Relaxed structures from a DFT study of gaseous WO2(OMe)2; name: dimethoxodioxotungsten

They can include metastable forms and fragments. An ion may have rearranged or come apart. Learned potentials proposed many of the starting structures.

The neutral form of WO2(OMe)2 (2 C, 6 H, 4 O and 1 W atoms, singlet), relaxed in ωB97X-D3(BJ):
13
pbc="F F F"
W 0.513 0.447 -0.302
O 2.191 0.323 -0.017
O 0.238 1.727 -1.398
C -0.62 -1.559 -2.307
O -0.129 -1.138 -1.045
H 0.164 -2.125 -2.834
H -1.491 -2.213 -2.146
H -0.92 -0.693 -2.919
C 0.033 1.057 2.651
O -0.355 0.789 1.312
H -0.152 2.119 2.877
H 1.1 0.831 2.802
H -0.573 0.434 3.326

The cation of WO2(OMe)2 (2 C, 6 H, 4 O and 1 W atoms, charge +1, doublet), relaxed in ωB97X-D3(BJ):
13
pbc="F F F"
W 0.523 0.694 -0.419
O 2.132 0.217 -0.376
O 0.636 2.345 -1.277
C -0.624 -1.618 -2.235
O -0.458 -0.462 -1.383
H 0.339 -2.137 -2.322
H -1.383 -2.262 -1.772
H -0.967 -1.256 -3.213
C -0.03 0.894 2.686
O -0.13 0.88 1.244
H -0.216 1.924 3.017
H 0.976 0.562 2.975
H -0.8 0.216 3.077

The anion of WO2(OMe)2 (2 C, 6 H, 4 O and 1 W atoms, charge -1, doublet), relaxed in ωB97X-D3(BJ):
13
pbc="F F F"
W -1.041 0.969 -0.514
O -2.729 0.634 -0.233
O -0.638 2.66 -0.651
C 0.767 -1.147 -1.766
O -0.221 -0.166 -1.908
H 0.999 -1.576 -2.762
H 0.447 -1.973 -1.103
H 1.705 -0.741 -1.341
C 0.138 0.28 2.092
O 0.155 -0.013 0.723
H 0.397 1.339 2.296
H 0.878 -0.354 2.619
H -0.855 0.089 2.547
